Relaxed surfaces of In3SbSe3 (Pm)

Miller indices refer to the conventional cell with roughly a = 7.3 Å, b = 4.2 Å, c = 7.0 Å, beta = 90.2°. A slab's termination, or an adsorbate's site, needn't be the most stable one. Unless it was free, the lattice is the bulk crystal's, which may come from another functional.

A (111) slab (12 In, 4 Sb and 12 Se atoms), relaxed in r2SCAN+rVV10 with the first 11 atoms held:
28
Lattice="8.2524 0 0 2.1732 8.275 0 0 0 26.6071" pbc="T T F"
Se 5.219 3.161 11.034
Sb 6.281 7.244 10.991
Se 1.233 4.047 11.565
Se 0.099 0.195 11.675
In 1.669 6.153 12.896
In 5.125 3.101 13.711
In 6.081 7.444 13.724
Se 3.024 1.548 14.305
Sb 4.086 5.631 14.261
Se 7.29 2.434 14.835
Se 8.33 6.857 14.945
Sb 5.998 0.722 7.451
In 8.294 2.205 7.756
Se 7.411 4.684 7.808
In 9.328 6.496 7.835
Se 3.387 5.723 8.294
Se 2.362 1.8 8.512
In 3.907 7.842 9.652
In 6.121 0.783 10.32
In 7.279 4.7 10.527
In 7.784 4.519 16.592
In 6.807 0.654 16.706
In 2.833 1.682 17
In 3.647 5.629 17.037
Se 3.038 8.193 17.631
Se 5.859 4.983 18.144
Se 4.814 0.542 18.192
Sb 1.742 3.966 18.198

A (010) slab (24 In, 8 Sb and 24 Se atoms), relaxed in r2SCAN+rVV10:
56
Lattice="7.0701 0 0 -0.0513 14.8436 0 0 0 31.365" pbc="T T F"
Se 2.887 2.539 7.149
Se 6.044 5.048 7.252
In 0.521 3.147 7.519
Sb 6.026 8.99 8.771
Sb 6.16 1.212 9.006
Se 2.572 6.077 9.112
In 0.026 6.42 9.199
In 3.325 1.213 9.302
Se 2.812 13.526 9.5
In 3.613 8.192 9.915
In 0.407 13.861 10.002
In 6.998 9.908 11.201
In 7.036 2.674 11.263
Se 2.621 2.687 11.428
Se 6.057 5.091 11.371
Se 2.565 10.002 11.548
Se 6.068 12.396 11.586
In 3.202 1.156 13.518
Sb 6.031 1.298 13.473
Se 2.669 6.078 13.509
In 0.135 6.17 13.487
Sb 6.005 8.699 13.508
Se 2.615 13.528 13.648
In 3.181 8.548 13.714
In 0.087 13.608 13.729
Se 2.61 2.714 15.617
Se 5.996 5.031 15.592
In 7.047 2.638 15.673
Se 2.584 10.136 15.748
In 7.021 10.059 15.692
Se 5.971 12.453 15.773
In 0.112 6.186 17.636
In 3.207 1.126 17.651
Se 2.641 6.106 17.717
In 3.177 8.578 17.847
Sb 6.031 1.278 17.857
Sb 6.006 8.72 17.892
Se 2.643 13.5 17.856
In 0.11 13.592 17.878
Se 2.591 2.581 19.817
Se 6.094 4.974 19.779
Se 2.596 10.109 19.937
Se 6.032 12.513 19.994
In 7.01 10.096 20.102
In 7.024 2.487 20.164
In 0.433 6.439 21.363
In 3.639 0.77 21.45
Se 2.838 6.104 21.865
In 3.299 8.635 22.063
In 0.001 13.842 22.166
Se 2.547 13.499 22.253
Sb 6.135 8.634 22.359
Sb 6.052 1.568 22.594
In 0.496 10.569 23.846
Se 6.019 12.47 24.113
Se 2.861 9.961 24.216

A (111) slab (24 In, 8 Sb and 24 Se atoms), relaxed in r2SCAN+rVV10 with the first 22 atoms held:
56
Lattice="8.5557 0 0 -4.1924 15.9635 0 0 0 27.4219" pbc="T T F"
Se 0.169 5.45 11.849
Sb 4.388 5.46 11.806
Se -1.927 13.432 11.849
Sb 2.292 13.442 11.806
Se 2.11 1.549 12.38
Se 0.013 9.531 12.38
Se 6.652 1.667 12.489
Se 4.556 9.649 12.489
In 4.258 1.663 13.711
In 2.161 9.644 13.711
In 0.087 5.526 14.526
In 4.53 5.705 14.539
In -2.009 13.508 14.526
In 2.434 13.686 14.539
Sb 2.271 7.173 15.076
Se 6.607 7.164 15.119
Se 4.511 15.146 15.119
Sb 0.174 15.155 15.076
Se -0.008 3.263 15.65
Se -2.104 11.245 15.65
Se 4.535 3.381 15.76
Se 2.439 11.362 15.76
In 2.347 14.624 7.202
Sb 6.534 4.102 8.277
Sb 4.423 11.988 8.273
In -0.011 2.263 8.539
In -2.04 10.218 8.549
Se 2.177 3.665 8.638
Se 0.12 11.709 8.6
In 4.423 2.343 8.662
In 2.304 10.24 8.657
Se 0.177 15.798 8.969
Se 2.178 7.816 9.1
Se 4.396 15.765 9.06
Se -1.908 7.854 9.237
In 4.364 7.906 10.479
In 2.236 15.896 10.597
In 6.661 3.996 11.174
In 4.57 11.953 11.158
In 2.173 3.857 11.428
In 0.074 11.831 11.385
In 2.162 3.184 17.083
In 0.162 11.042 17.177
In 6.457 7.472 17.826
In 2.456 7.843 17.821
In -0.19 15.5 17.901
In 4.113 15.585 17.875
In -3.119 11.904 18.005
Se 6.135 0.883 18.335
Se 4.627 9.236 18.492
Se 5.427 5.173 18.567
Se 3.062 5.374 18.739
Se 3.443 13.208 18.715
Se -0.706 12.925 18.787
Sb 1.917 1.075 18.946
Sb 0.116 8.849 18.967

A (11-1) slab (24 In, 8 Sb and 24 Se atoms), relaxed in r2SCAN+rVV10 with the first 22 atoms held:
56
Lattice="8.5557 0 0 4.2772 15.941 0 0 0 27.4404" pbc="T T F"
Se 6.587 6.674 11.501
Se 8.726 14.645 11.501
Se 2.045 6.697 11.66
Se 4.183 14.667 11.66
Se 8.639 3.096 12.037
Se 10.777 11.066 12.037
Sb 4.302 3.137 12.054
Sb 6.44 11.107 12.054
In 6.562 2.738 13.566
In 8.7 10.708 13.566
In 2.118 2.647 13.72
In 4.257 10.617 13.72
In 6.31 7.374 14.081
In 8.449 15.344 14.081
Se 6.566 0.408 14.776
Se 8.705 8.379 14.776
Se 2.024 0.431 14.935
Se 4.162 8.402 14.935
Se 2.2 4.8 15.312
Sb 6.419 4.841 15.329
Se 4.339 12.771 15.312
Sb 8.558 12.812 15.329
Se 8.392 6.532 8.132
Sb 4.325 8.596 8.277
In 4.149 11.429 8.263
Se 5.547 13.766 8.286
Se 4.134 5.56 8.409
Se 10.285 12.418 8.359
Sb 1.995 2.1 8.508
Se 8.694 8.804 8.765
Se 6.551 0.908 8.856
In 1.672 5.02 9.275
In 11.564 14.364 9.274
In 4.193 1.131 10.099
In 6.394 8.971 10.161
In 10.926 8.921 10.343
In 8.774 1.087 10.394
In 6.4 13.596 10.764
In 4.321 5.678 10.953
In 8.697 4.721 16.942
In 4.239 4.422 17.014
In 6.349 12.464 16.952
In 10.84 12.727 16.972
In 6.102 0.975 17.435
In 8.161 8.887 17.35
In 5.232 15.901 17.67
Se 8.391 2.321 18.031
Se 3.963 2.159 18.142
Se 10.411 10.262 18.051
In 2.692 7.686 18.28
Se 6.236 10.314 18.343
Se 4.892 6.554 18.407
Se 7.167 14.398 18.512
Sb 11.426 14.717 18.826
Sb 8.75 6.682 18.969
In 8.247 11.845 19.944

A (001) slab (6 In, 2 Sb and 6 Se atoms), relaxed in r2SCAN+rVV10 with the first 7 atoms held:
14
Lattice="4.2563 0 0 0 7.4218 0 0 0 25.6578" pbc="T T F"
Se 0 4.759 10.847
Se 2.128 1.353 10.9
In 2.128 6.299 11.418
Sb 2.128 6.173 14.24
Se 0 2.394 14.269
In 0 4.788 15.292
In 2.128 1.268 15.444
Sb 2.128 6.199 6.821
Se 0 2.432 7.351
In 0 4.923 8.16
In 2.128 1.129 8.33
In 2.128 6.238 17.801
Se 2.128 1.322 18.007
Se 0 4.674 17.975
